Relaxed crystal structures

NaCu3Ge4O12 (Im-3), relaxed in r2SCAN:
{"group": "Im-3", "cell": {"a": 7.175}, "sites": [["Na", "2a", 0, 0, 0], ["Cu", "6b", 0, 0.5, 0.5], ["Ge", "8c", 0.25, 0.25, 0.25], ["O", "24g", 0, 0.1838, 0.3067]]}

CuIn2Ga2O7 (P63/mmc), relaxed in r2SCAN:
{"group": "P6_3/mmc", "cell": {"a": 3.396, "c": 28.195}, "sites": [["In", "4f", "1/3", "2/3", 0.1536], ["Ga", "4f", "1/3", "2/3", 0.5443], ["Cu", "2b", 0, 0, 0.25], ["O", "2c", "1/3", "2/3", 0.25], ["O", "4e", 0, 0, 0.18], ["O", "4f", "1/3", "2/3", 0.6086], ["O", "4f", "1/3", "2/3", 0.0305]]}

Cu4Ge3O8(AsO4) (Pmm2), relaxed in r2SCAN:
{"group": "Pmm2", "cell": {"a": 8.581, "b": 5.93, "c": 4.882}, "sites": [["As", "1a", 0, 0, 0.0884], ["Ge", "1b", 0, 0.5, 0.0951], ["Ge", "1c", 0.5, 0, 0.9167], ["Ge", "1d", 0.5, 0.5, 0.9253], ["Cu", "4i", 0.2577, 0.2524, 0.5004], ["O", "2g", 0, 0.2429, 0.8858], ["O", "2h", 0.5, 0.2473, 0.1255], ["O", "2e", 0.1624, 0, 0.2834], ["O", "2f", 0.1685, 0.5, 0.2878], ["O", "2e", 0.3331, 0, 0.7113], ["O", "2f", 0.3329, 0.5, 0.7227]]}

LaCu6Ti8O24 (Pm-3), relaxed in r2SCAN:
{"group": "Pm-3", "cell": {"a": 7.386}, "sites": [["La", "1a", 0, 0, 0], ["Cu", "3c", 0, 0.5, 0.5], ["Cu", "3d", 0.5, 0, 0], ["Ti", "8i", 0.2586, 0.2586, 0.2586], ["O", "12j", 0, 0.1769, 0.3063], ["O", "12k", 0.5, 0.6809, 0.811]]}

LaCu6Ti8O24 (Pmmm), relaxed in r2SCAN:
{"group": "Pmmm", "cell": {"a": 7.466, "b": 7.359, "c": 7.341}, "sites": [["La", "1a", 0, 0, 0], ["Cu", "1b", 0.5, 0, 0], ["Cu", "1c", 0, 0, 0.5], ["Cu", "1e", 0, 0.5, 0], ["Cu", "1d", 0.5, 0, 0.5], ["Cu", "1f", 0.5, 0.5, 0], ["Cu", "1g", 0, 0.5, 0.5], ["Ti", "8A", 0.261, 0.2578, 0.257], ["O", "4u", 0, 0.1736, 0.3138], ["O", "4w", 0.3033, 0, 0.1802], ["O", "4y", 0.1774, 0.3013, 0], ["O", "4v", 0.5, 0.6808, 0.8105], ["O", "4x", 0.8124, 0.5, 0.6827], ["O", "4z", 0.6792, 0.8102, 0.5]]}

LaCu6Ti4Ru4O24 (Pmm2), relaxed in r2SCAN:
{"group": "Pmm2", "cell": {"a": 7.394, "b": 7.391, "c": 7.414}, "sites": [["La", "1a", 0, 0, 0.0018], ["Cu", "1c", 0.5, 0, 0.0067], ["Cu", "1b", 0, 0.5, 0.0025], ["Cu", "1a", 0, 0, 0.4915], ["Cu", "1d", 0.5, 0.5, 0.0006], ["Cu", "1c", 0.5, 0, 0.4997], ["Cu", "1b", 0, 0.5, 0.4981], ["Ti", "4i", 0.2588, 0.2569, 0.2601], ["Ru", "4i", 0.2542, 0.2555, 0.7455], ["O", "2g", 0, 0.1815, 0.3013], ["O", "2g", 0, 0.1739, 0.6898], ["O", "2e", 0.2998, 0, 0.1838], ["O", "2e", 0.3081, 0, 0.827], ["O", "4i", 0.1781, 0.3077, -0.0016], ["O", "2h", 0.5, 0.6791, 0.8132], ["O", "2h", 0.5, 0.6814, 0.1874], ["O", "2f", 0.8153, 0.5, 0.6777], ["O", "2f", 0.8106, 0.5, 0.3196], ["O", "4i", 0.6785, 0.8108, 0.5004]]}

La2Cu9Ti8Ru4O36 (Immm), relaxed in r2SCAN:
{"group": "Immm", "cell": {"a": 7.414, "b": 7.397, "c": 22.348}, "sites": [["La", "4i", 0, 0, 0.3375], ["Cu", "2b", 0, 0.5, 0.5], ["Cu", "2c", 0.5, 0.5, 0], ["Cu", "2d", 0.5, 0, 0.5], ["Cu", "4j", 0.5, 0, 0.3367], ["Cu", "4j", 0.5, 0, 0.1649], ["Cu", "4i", 0, 0, 0.1664], ["Ti", "16o", 0.2414, 0.2423, 0.0795], ["Ru", "8k", 0.25, 0.25, 0.25], ["O", "8l", 0, 0.1824, 0.1045], ["O", "8m", 0.311, 0, 0.0603], ["O", "8n", 0.1786, 0.3089, 0], ["O", "8l", 0, 0.1737, 0.2316], ["O", "8m", 0.3091, 0, 0.2767], ["O", "8l", 0, 0.1814, 0.4348], ["O", "8m", 0.2986, 0, 0.3949], ["O", "16o", 0.1775, 0.3065, 0.3338]]}

Ca2Cu9Ti8Ru4O36 (Immm), relaxed in r2SCAN:
{"group": "Immm", "cell": {"a": 7.355, "b": 7.37, "c": 22.218}, "sites": [["Ca", "4i", 0, 0, 0.3386], ["Cu", "2b", 0, 0.5, 0.5], ["Cu", "2c", 0.5, 0.5, 0], ["Cu", "2d", 0.5, 0, 0.5], ["Cu", "4j", 0.5, 0, 0.3358], ["Cu", "4j", 0.5, 0, 0.1659], ["Cu", "4i", 0, 0, 0.1658], ["Ti", "16o", 0.2441, 0.2451, 0.0801], ["Ru", "8k", 0.25, 0.25, 0.25], ["O", "8l", 0, 0.1836, 0.1049], ["O", "8m", 0.3112, 0, 0.0611], ["O", "8n", 0.1805, 0.3102, 0], ["O", "8l", 0, 0.1725, 0.2311], ["O", "8m", 0.3081, 0, 0.2765], ["O", "8l", 0, 0.1797, 0.434], ["O", "8m", 0.3013, 0, 0.3931], ["O", "16o", 0.1762, 0.3075, 0.3323]]}

NaCu3Ti4O12 (P-1), relaxed in r2SCAN:
{"group": "P-1", "cell": {"a": 7.288, "b": 7.351, "c": 7.817, "alpha": 84.31, "beta": 85.81, "gamma": 85.94}, "sites": [["Na", "2i", 0.1462, 0.1376, 0.1391], ["Cu", "2i", 0.1504, 0.6477, 0.646], ["Cu", "2i", 0.3438, 0.3505, 0.8591], ["Cu", "2i", 0.3525, 0.8492, 0.3622], ["Ti", "2i", 0.1429, 0.1475, 0.6426], ["Ti", "2i", 0.154, 0.646, 0.1451], ["Ti", "2i", 0.354, 0.3506, 0.3567], ["Ti", "2i", 0.3567, 0.8539, 0.8558], ["O", "2i", 0.0982, 0.4041, 0.7574], ["O", "2i", 0.0998, 0.2654, 0.4228], ["O", "2i", 0.0999, 0.8729, 0.2728], ["O", "2i", 0.1182, 0.7408, 0.9293], ["O", "2i", 0.224, 0.9039, 0.6131], ["O", "2i", 0.2585, 0.4172, 0.1173], ["O", "2i", 0.2597, 0.0937, 0.8717], ["O", "2i", 0.2738, 0.5914, 0.3978], ["O", "2i", 0.4003, 0.6, 0.7455], ["O", "2i", 0.402, 0.2434, 0.5759], ["O", "2i", 0.4135, 0.7553, 0.0777], ["O", "2i", 0.4198, 0.0972, 0.2648]]}

NaCu3Ti4O12 (P-1), relaxed in r2SCAN:
{"group": "P-1", "cell": {"a": 7.09, "b": 7.302, "c": 8.511, "alpha": 81.03, "beta": 86.24, "gamma": 86.01}, "sites": [["Na", "2i", 0.1668, 0.1284, 0.1124], ["Cu", "2i", 0.1382, 0.6564, 0.6613], ["Cu", "2i", 0.3404, 0.343, 0.8401], ["Cu", "2i", 0.3651, 0.8482, 0.3615], ["Ti", "2i", 0.1361, 0.1468, 0.6409], ["Ti", "2i", 0.1698, 0.6524, 0.154], ["Ti", "2i", 0.3535, 0.344, 0.3494], ["Ti", "2i", 0.3495, 0.8455, 0.8592], ["O", "2i", 0.0943, 0.4089, 0.7397], ["O", "2i", 0.089, 0.2747, 0.4303], ["O", "2i", 0.1129, 0.872, 0.2762], ["O", "2i", 0.1106, 0.7508, 0.9544], ["O", "2i", 0.2043, 0.8983, 0.6258], ["O", "2i", 0.2424, 0.4131, 0.144], ["O", "2i", 0.2545, 0.0951, 0.8536], ["O", "2i", 0.3149, 0.5887, 0.3701], ["O", "2i", 0.3759, 0.6048, 0.7541], ["O", "2i", 0.3923, 0.2245, 0.5585], ["O", "2i", 0.4279, 0.7525, 0.0615], ["O", "2i", 0.4264, 0.0986, 0.2653]]}
